Relaxed structures: Im-3m Ta(110) on Fm-3m Au(111)

14 cells of Ta(110) on 15 of Au(111), with [1-15] along [01-1]; the film is strained by +2.1% and +0.1% in the plane and −1.2% along its normal. The learned potential PET-MAD placed the film on the substrate, for up to three pairs of terminations. DFT then relaxed up to 6 Å on each side of the interface, with the rest of the substrate held and the rest of the film rigid, and the same atoms of each slab alone.

The interface (Au75Ta70), relaxed in r2SCAN+rVV10:
145
Lattice="-4.361 -7.5535 0 10.1757 -7.5535 0 0 0 34.56" pbc="T T F"
Au 5.816 -13.431 6.754
Au 1.455 -10.913 6.754
Au 4.363 -10.913 6.754
Au 7.27 -10.913 6.754
Au -2.906 -8.396 6.754
Au 0.002 -8.396 6.754
Au 2.909 -8.396 6.754
Au 5.816 -8.396 6.754
Au 8.724 -8.396 6.754
Au -1.452 -5.878 6.754
Au 1.455 -5.878 6.754
Au 4.362 -5.878 6.754
Au 7.27 -5.878 6.754
Au 0.001 -3.36 6.754
Au 2.909 -3.36 6.754
Au 4.361 -12.593 9.182
Au 0 -10.075 9.182
Au 2.908 -10.075 9.182
Au 5.815 -10.075 9.182
Au -1.454 -7.558 9.182
Au 1.454 -7.558 9.182
Au 4.361 -7.558 9.182
Au 7.269 -7.558 9.182
Au -2.907 -5.04 9.182
Au 0 -5.04 9.182
Au 2.908 -5.04 9.182
Au 5.815 -5.04 9.182
Au -1.454 -2.522 9.182
Au 1.454 -2.522 9.182
Au 0 -0.004 9.182
Au 2.907 -11.75 11.553
Au 5.815 -11.75 11.553
Au -1.454 -9.232 11.553
Au 1.454 -9.232 11.553
Au 4.361 -9.232 11.553
Au 7.268 -9.232 11.553
Au -2.907 -6.714 11.553
Au 0 -6.714 11.553
Au 2.907 -6.714 11.553
Au 5.815 -6.714 11.553
Au 8.722 -6.714 11.553
Au -1.454 -4.196 11.553
Au 1.454 -4.196 11.553
Au 4.361 -4.196 11.553
Au 0 -1.679 11.553
Au 7.322 -10.857 13.819
Au 5.847 -13.371 13.941
Au 4.381 -10.861 13.937
Au -0.065 -8.43 13.947
Au 2.875 -8.395 13.944
Au 5.89 -8.34 13.88
Au 8.793 -8.339 13.939
Au -1.47 -5.876 13.854
Au 1.413 -5.901 13.94
Au 0.016 -3.343 13.902
Au 1.434 -10.926 13.995
Au -2.916 -8.377 13.965
Au 4.386 -5.879 13.954
Au 7.334 -5.835 13.998
Au 2.882 -3.383 14.004
Au 6.207 -10.06 16.254
Au 4.549 -8.056 16.308
Au -2.257 -4.48 16.278
Au 4.675 -12.45 16.422
Au 2.954 -10.383 16.399
Au 1.246 -8.36 16.405
Au 7.719 -7.647 16.445
Au -0.486 -6.396 16.376
Au 2.878 -6.061 16.368
Au 1.147 -4.086 16.384
Au -0.668 -2.124 16.412
Au -1.868 -8.975 16.496
Au -3.709 -6.955 16.47
Au 5.985 -5.564 16.469
Au 4.269 -3.475 16.492
Ta 7.593 -9.498 18.649
Ta -0.718 -4.1 18.636
Ta 6.705 -12.704 18.678
Ta 2.18 -11.614 18.725
Ta 4.856 -10.541 18.66
Ta 0.297 -9.444 18.736
Ta 3.016 -8.375 18.669
Ta -1.597 -7.298 18.717
Ta 5.75 -7.317 18.694
Ta 1.161 -6.229 18.668
Ta 8.407 -6.247 18.722
Ta 3.895 -5.145 18.729
Ta 2.004 -3.004 18.736
Ta 0.104 -0.866 18.729
Ta 7.16 -11.09 20.936
Ta 5.3 -8.937 20.941
Ta -1.147 -5.683 20.943
Ta -0.314 -2.478 20.948
Ta 4.465 -12.162 20.955
Ta 2.602 -9.997 20.957
Ta -1.976 -8.927 20.978
Ta 7.997 -7.87 20.953
Ta 0.73 -7.835 20.956
Ta -3.848 -6.77 20.962
Ta 3.437 -6.777 20.953
Ta 6.136 -5.698 20.97
Ta 1.562 -4.624 20.956
Ta 4.264 -3.53 20.983
Ta 4.051 -13.787 23.235
Ta 6.751 -12.708 23.235
Ta 2.182 -11.629 23.235
Ta 4.882 -10.55 23.235
Ta 0.313 -9.471 23.235
Ta 7.582 -9.471 23.235
Ta 3.013 -8.392 23.235
Ta -1.556 -7.313 23.235
Ta 5.713 -7.313 23.235
Ta 1.144 -6.234 23.235
Ta 3.844 -5.154 23.235
Ta -0.725 -4.075 23.235
Ta 1.975 -2.996 23.235
Ta 0.106 -0.838 23.235
Ta 4.467 -12.169 25.576
Ta 7.167 -11.09 25.576
Ta 2.598 -10.011 25.576
Ta -1.971 -8.932 25.576
Ta 5.298 -8.932 25.576
Ta 0.729 -7.853 25.576
Ta 7.998 -7.853 25.576
Ta -3.84 -6.774 25.576
Ta 3.429 -6.774 25.576
Ta -1.14 -5.695 25.576
Ta 6.129 -5.695 25.576
Ta 1.56 -4.616 25.576
Ta 4.26 -3.537 25.576
Ta -0.309 -2.458 25.576
Ta 4.055 -13.791 27.749
Ta 6.755 -12.712 27.749
Ta 2.186 -11.633 27.749
Ta 4.886 -10.553 27.749
Ta 0.317 -9.474 27.749
Ta 7.585 -9.474 27.749
Ta 3.017 -8.395 27.749
Ta -1.552 -7.316 27.749
Ta 5.716 -7.316 27.749
Ta 1.148 -6.237 27.749
Ta 3.847 -5.158 27.749
Ta -0.721 -4.079 27.749
Ta 1.978 -3 27.749
Ta 0.109 -0.842 27.749

The strained slab of Im-3m Ta(110) alone (Ta70), relaxed in r2SCAN+rVV10:
70
Lattice="-4.361 -7.5535 0 10.1757 -7.5535 0 0 0 22.4" pbc="T T F"
Ta 4.037 -13.775 6.702
Ta 6.737 -12.696 6.702
Ta 2.168 -11.616 6.702
Ta 4.867 -10.537 6.702
Ta 0.299 -9.458 6.702
Ta 7.567 -9.458 6.702
Ta 2.999 -8.38 6.702
Ta -1.57 -7.301 6.701
Ta 5.698 -7.3 6.702
Ta 1.129 -6.221 6.702
Ta 3.83 -5.142 6.702
Ta -0.74 -4.063 6.701
Ta 1.96 -2.984 6.701
Ta 0.091 -0.826 6.701
Ta 4.453 -12.156 8.899
Ta 7.152 -11.077 8.899
Ta 2.584 -9.998 8.899
Ta -1.985 -8.919 8.899
Ta 5.284 -8.919 8.899
Ta 0.715 -7.84 8.899
Ta 7.983 -7.84 8.899
Ta -3.854 -6.761 8.899
Ta 3.415 -6.761 8.899
Ta -1.154 -5.682 8.899
Ta 6.114 -5.682 8.899
Ta 1.546 -4.603 8.899
Ta 4.245 -3.524 8.899
Ta -0.324 -2.445 8.899
Ta 4.037 -13.775 11.201
Ta 6.737 -12.696 11.201
Ta 2.168 -11.617 11.201
Ta 4.868 -10.538 11.201
Ta 0.299 -9.459 11.201
Ta 7.567 -9.459 11.201
Ta 2.999 -8.38 11.201
Ta -1.57 -7.3 11.201
Ta 5.698 -7.301 11.201
Ta 1.13 -6.221 11.201
Ta 3.829 -5.142 11.201
Ta -0.739 -4.063 11.201
Ta 1.96 -2.984 11.201
Ta 0.091 -0.826 11.201
Ta 4.453 -12.157 13.542
Ta 7.153 -11.078 13.542
Ta 2.584 -9.999 13.542
Ta -1.985 -8.92 13.542
Ta 5.284 -8.92 13.542
Ta 0.715 -7.841 13.542
Ta 7.983 -7.841 13.542
Ta -3.854 -6.762 13.542
Ta 3.415 -6.762 13.542
Ta -1.154 -5.683 13.542
Ta 6.114 -5.683 13.542
Ta 1.546 -4.604 13.542
Ta 4.245 -3.525 13.542
Ta -0.323 -2.446 13.542
Ta 4.041 -13.778 15.715
Ta 6.74 -12.699 15.715
Ta 2.172 -11.62 15.715
Ta 4.872 -10.541 15.715
Ta 0.303 -9.462 15.715
Ta 7.571 -9.462 15.715
Ta 3.003 -8.383 15.715
Ta -1.566 -7.304 15.715
Ta 5.702 -7.304 15.715
Ta 1.134 -6.225 15.715
Ta 3.833 -5.146 15.715
Ta -0.736 -4.067 15.715
Ta 1.964 -2.988 15.715
Ta 0.095 -0.83 15.715
